Relaxed structures: F-43m AlP(110) on P63/mmc MoS2(0001)

5 cells of AlP(110) on 12 of MoS2(0001), with [1-1-1] along [11-20]; the film is strained by +0.7% and −1.4% in the plane and +0.4% along its normal. The learned potential PET-MAD placed the film on the substrate, for up to three pairs of terminations. DFT then relaxed up to 6 Å on each side of the interface, with the rest of the substrate held and the rest of the film rigid, and the same atoms of each slab alone.

The strained slab of F-43m AlP(110) alone (50 Al and 50 P atoms), relaxed in r2SCAN+rVV10:
100
Lattice="-9.5243 0 0 3.1748 -10.9977 0 0 0 32" pbc="T T F"
P -5.609 -9.219 7.091
P -2.434 -7.02 7.091
P 0.74 -4.82 7.091
P -5.61 -2.621 7.091
P -2.435 -0.421 7.091
Al 1.691 -9.408 7.698
Al -4.658 -7.208 7.698
Al -1.484 -5.009 7.698
Al -7.834 -2.809 7.698
Al -4.659 -0.61 7.698
Al -4.898 -10.181 9.127
Al -1.723 -7.982 9.127
Al 1.452 -5.782 9.127
Al -4.898 -3.583 9.127
Al -1.723 -1.383 9.127
P -2.524 -10.196 9.227
P 0.651 -7.997 9.227
P -5.699 -5.797 9.227
P -2.524 -3.598 9.227
P -8.874 -1.398 9.227
P -5.678 -9.12 11.131
P -2.503 -6.92 11.131
P 0.672 -4.721 11.131
P -5.678 -2.522 11.131
P -2.503 -0.322 11.131
Al 1.468 -9.098 11.173
Al -4.881 -6.898 11.173
Al -1.706 -4.699 11.173
Al -8.056 -2.499 11.173
Al -4.881 -0.3 11.173
Al -4.89 -10.189 13.092
P -2.52 -10.2 13.093
Al -1.716 -7.989 13.092
P 0.655 -8.001 13.093
P -5.695 -5.801 13.093
Al 1.459 -5.79 13.092
Al -4.89 -3.59 13.092
P -2.52 -3.602 13.093
P -8.869 -1.402 13.093
Al -1.716 -1.391 13.092
P -5.695 -9.101 15.032
Al 1.459 -9.089 15.031
Al -4.89 -6.889 15.031
P -2.52 -6.901 15.032
Al -1.716 -4.69 15.031
P 0.655 -4.702 15.032
Al -8.065 -2.49 15.031
P -5.695 -2.502 15.032
Al -4.891 -0.291 15.031
P -2.52 -0.302 15.032
Al -4.89 -10.189 16.97
P -2.52 -10.2 16.971
Al -1.716 -7.989 16.97
P 0.655 -8.001 16.971
P -5.695 -5.801 16.971
Al 1.459 -5.79 16.97
Al -4.89 -3.59 16.97
P -2.52 -3.602 16.971
P -8.869 -1.402 16.971
Al -1.716 -1.391 16.97
P -5.695 -9.101 18.91
Al 1.459 -9.089 18.909
Al -4.89 -6.889 18.909
P -2.52 -6.901 18.91
Al -1.716 -4.69 18.909
P 0.655 -4.702 18.91
Al -8.065 -2.49 18.909
P -5.695 -2.502 18.91
Al -4.891 -0.291 18.909
P -2.52 -0.302 18.91
Al -4.88 -10.204 20.821
Al -1.705 -8.004 20.821
Al 1.47 -5.804 20.821
Al -4.88 -3.605 20.821
Al -1.705 -1.405 20.821
P -2.505 -10.22 20.864
P 0.67 -8.021 20.864
P -5.679 -5.821 20.864
P -2.504 -3.622 20.864
P -8.854 -1.422 20.864
P -5.695 -9.103 22.765
P -2.52 -6.904 22.765
P 0.655 -4.704 22.765
P -5.695 -2.505 22.765
P -2.52 -0.305 22.765
Al 1.457 -9.093 22.861
Al -4.893 -6.893 22.861
Al -1.718 -4.694 22.861
Al -8.068 -2.494 22.861
Al -4.893 -0.295 22.861
Al -4.649 -10.521 24.284
Al -1.475 -8.321 24.284
Al 1.7 -6.121 24.284
Al -4.649 -3.922 24.284
Al -1.475 -1.722 24.284
P -2.431 -10.322 24.893
P 0.743 -8.122 24.893
P -5.606 -5.923 24.893
P -2.431 -3.723 24.893
P -8.781 -1.524 24.893
